Relaxed crystal structures

Al2CO (I-42d), relaxed in r2SCAN:
{"group": "I-42d", "cell": {"a": 4.413, "c": 9.179}, "sites": [["Al", "8d", 0.2392, 0.25, 0.125], ["C", "4a", 0, 0, 0], ["O", "4b", 0, 0, 0.5]]}

Al4SiC4 (P63mc), relaxed in r2SCAN:
{"group": "P6_3mc", "cell": {"a": 3.28, "c": 21.657}, "sites": [["Al", "2b", "1/3", "2/3", 0.045], ["Al", "2a", 0, 0, 0.1509], ["Al", "2a", 0, 0, 0.3519], ["Al", "2b", "1/3", "2/3", 0.4525], ["Si", "2b", "1/3", "2/3", 0.2643], ["C", "2a", 0, 0, -0.0065], ["C", "2b", "1/3", "2/3", 0.1317], ["C", "2a", 0, 0, 0.2529], ["C", "2b", "1/3", "2/3", 0.3618]]}

BeAl2C2 (P63/mmc), relaxed in r2SCAN:
{"group": "P6_3/mmc", "cell": {"a": 3.174, "c": 11.611}, "sites": [["Al", "4f", "1/3", "2/3", 0.087], ["Be", "2b", 0, 0, 0.25], ["C", "2a", 0, 0, 0], ["C", "2c", "1/3", "2/3", 0.25]]}

BeAl2C2 (I-42d), relaxed in r2SCAN:
{"group": "I-42d", "cell": {"a": 4.72, "c": 8.961}, "sites": [["Al", "8c", 0, 0, 0.2732], ["Be", "4a", 0, 0, 0], ["C", "8d", 0.2121, 0.25, 0.125]]}

BeAl2C2 (I-4), relaxed in r2SCAN:
{"group": "I-4", "cell": {"a": 4.834, "c": 8.948}, "sites": [["Al", "2a", 0, 0, 0], ["Al", "2c", 0, 0.5, 0.25], ["Al", "4e", 0, 0, 0.2893], ["Be", "4f", 0, 0.5, -0.0274], ["C", "8g", 0.2222, 0.2463, 0.1244]]}

Be3Al2C3 (Cm), relaxed in r2SCAN:
{"group": "Cm", "cell": {"a": 10.727, "b": 3.216, "c": 4.581, "beta": 115.25}, "sites": [["Be", "2a", 0.01, 0, 0.01], ["Al", "2a", 0.2997, 0, 0.2982], ["Al", "2a", 0.6584, 0, 0.6429], ["Be", "2a", -0.0136, 0, 0.4913], ["Be", "2a", 0.3475, 0, 0.8481], ["C", "2a", 0.9802, 0.5, 0.242], ["C", "2a", 0.3394, 0.5, 0.6069], ["C", "2a", 0.6515, 0.5, 0.87]]}

CrAl2C2 (C2), relaxed in r2SCAN:
{"group": "C2", "cell": {"a": 10.413, "b": 5.039, "c": 4.884, "beta": 116.42}, "sites": [["Cr", "4c", 0.11, 0, 0.3861], ["Al", "4c", 0.1053, 0.5002, 0.3455], ["Al", "4c", 0.1657, 0.0394, 0.9379], ["C", "2a", 0, 0.2396, 0], ["C", "2b", 0, 0.7498, 0.5], ["C", "4c", 0.2478, 0.7663, 0.277]]}

CrAl2C2 (I-42d), no spin, relaxed in r2SCAN:
{"group": "I-42d", "cell": {"a": 4.89, "c": 9.228}, "sites": [["Al", "8c", 0, 0, 0.2789], ["Cr", "4a", 0, 0, 0], ["C", "8d", 0.2247, 0.25, 0.125]]}

Al3BC3 (Imm2), relaxed in r2SCAN:
{"group": "Imm2", "cell": {"a": 9.453, "b": 3.201, "c": 4.723}, "sites": [["Al", "2a", 0, 0, 0], ["Al", "4c", 0.3102, 0, 0.9576], ["B", "2a", 0, 0, 0.5301], ["C", "2b", 0, 0.5, 0.2638], ["C", "4c", 0.149, 0, 0.6935]]}

Al3BC3 (R3c), relaxed in r2SCAN:
{"group": "R3c", "cell": {"a": 5.55, "c": 16.505}, "sites": [["B", "6a", 0, 0, 0.004], ["C", "18b", 0.2894, 0.006, 0.0027], ["Al", "18b", 0.6193, -0.0016, 0.9593]]}

BeAl2C2 (P-4m2), relaxed in r2SCAN:
{"group": "P-4m2", "cell": {"a": 3.292, "c": 4.735}, "sites": [["Be", "1a", 0, 0, 0], ["Al", "1b", 0.5, 0.5, 0], ["Al", "1d", 0, 0, 0.5], ["C", "2g", 0, 0.5, 0.2268]]}

Al4SiC4 (I-42m), relaxed in r2SCAN:
{"group": "I-42m", "cell": {"a": 4.784, "c": 9.056}, "sites": [["Si", "2a", 0, 0, 0], ["Al", "4c", 0, 0.5, 0], ["Al", "4e", 0, 0, 0.2786], ["C", "8i", 0.2263, 0.2263, 0.119]]}

BeAl2C2 (I-42d), relaxed in PBEsol:
{"group": "I-42d", "cell": {"a": 4.724, "c": 8.928}, "sites": [["Al", "8c", 0, 0, 0.2745], ["Be", "4a", 0, 0, 0], ["C", "8d", 0.2108, 0.25, 0.125]]}

BeAl2C2 (P1), relaxed in PBEsol:
{"group": "P1", "cell": {"a": 6.65, "b": 5.619, "c": 10.892, "alpha": 87.01, "beta": 81.04, "gamma": 89.97}, "sites": [["Al", "1a", 0.3075, 0.5772, 0.0349], ["Al", "1a", 0.056, 0.0695, 0.0238], ["Al", "1a", 0.5685, 1.0125, 0.0062], ["Al", "1a", 0.8155, 0.5126, 0.011], ["C", "1a", 0.9952, -0.0112, 0.202], ["C", "1a", 0.5373, 0.0191, 0.1937], ["C", "1a", 0.7505, 0.5203, 0.1985], ["C", "1a", 0.5554, 0.3731, -0.0321], ["Be", "1a", 0.5285, 0.3438, 0.1505], ["Al", "1a", 0.7603, 0.1791, 0.2808], ["Al", "1a", 0.2385, 0.1227, 0.258], ["Al", "1a", 0.4964, 0.6916, 0.2765], ["Al", "1a", 1, 0.6486, 0.266], ["C", "1a", 0.2782, 0.4923, 0.2174], ["C", "1a", -0.0262, 0.6172, 0.4584], ["C", "1a", 0.2099, 1.1491, 0.4411], ["C", "1a", 0.7036, 1.1196, 0.4645], ["Be", "1a", -0.2154, 0.8499, 0.1433], ["Be", "1a", 0.224, 0.4661, 0.3917], ["Al", "1a", -0.0553, 0.2666, 0.5051], ["Al", "1a", 0.4434, 0.2655, 0.5038], ["Al", "1a", 0.7001, 0.7744, 0.4868], ["Al", "1a", 0.1903, 0.8277, 0.5094], ["C", "1a", 1.1368, 0.7397, 0.7051], ["C", "1a", 0.4356, 0.6198, 0.4639], ["C", "1a", 0.8733, 0.2713, 0.6967], ["C", "1a", 0.4109, 0.2734, 0.7064], ["Be", "1a", 0.6638, 0.11, 0.6341], ["Be", "1a", 0.4125, 0.5911, 0.6323], ["Al", "1a", 0.3761, 0.9224, 0.7586], ["Al", "1a", -0.1282, 0.9346, 0.773], ["Al", "1a", 0.1179, 0.3815, 0.7601], ["Al", "1a", 0.6334, 0.443, 0.7858], ["C", "1a", 0.3132, -0.093, 0.942], ["C", "1a", -0.1538, -0.1338, 0.9557], ["C", "1a", 0.1015, 0.4048, 0.9452], ["C", "1a", 0.649, 0.7667, 0.6873], ["Be", "1a", -0.0897, 0.6014, 0.6294], ["Be", "1a", 0.0973, 0.7274, 0.8909], ["Be", "1a", 0.3433, 0.2435, 0.9012]]}

BeAl2C2 (P-3m1), relaxed in r2SCAN:
{"group": "P-3m1", "cell": {"a": 3.284, "c": 10.773}, "sites": [["C", "1a", 0, 0, 0], ["Al", "2d", "1/3", "2/3", 0.0926], ["C", "2d", "1/3", "2/3", 0.2695], ["Al", "2c", 0, 0, 0.3023], ["Be", "2d", "1/3", "2/3", 0.4415], ["C", "1b", 0, 0, 0.5]]}

BeAl2C2 (R3m), relaxed in r2SCAN:
{"group": "R3m", "cell": {"a": 3.287, "c": 16.176}, "sites": [["Al", "3a", 0, 0, 0], ["Al", "3a", 0, 0, 0.5253], ["Be", "3a", 0, 0, 0.7676], ["C", "3a", 0, 0, 0.392], ["C", "3a", 0, 0, 0.8803]]}
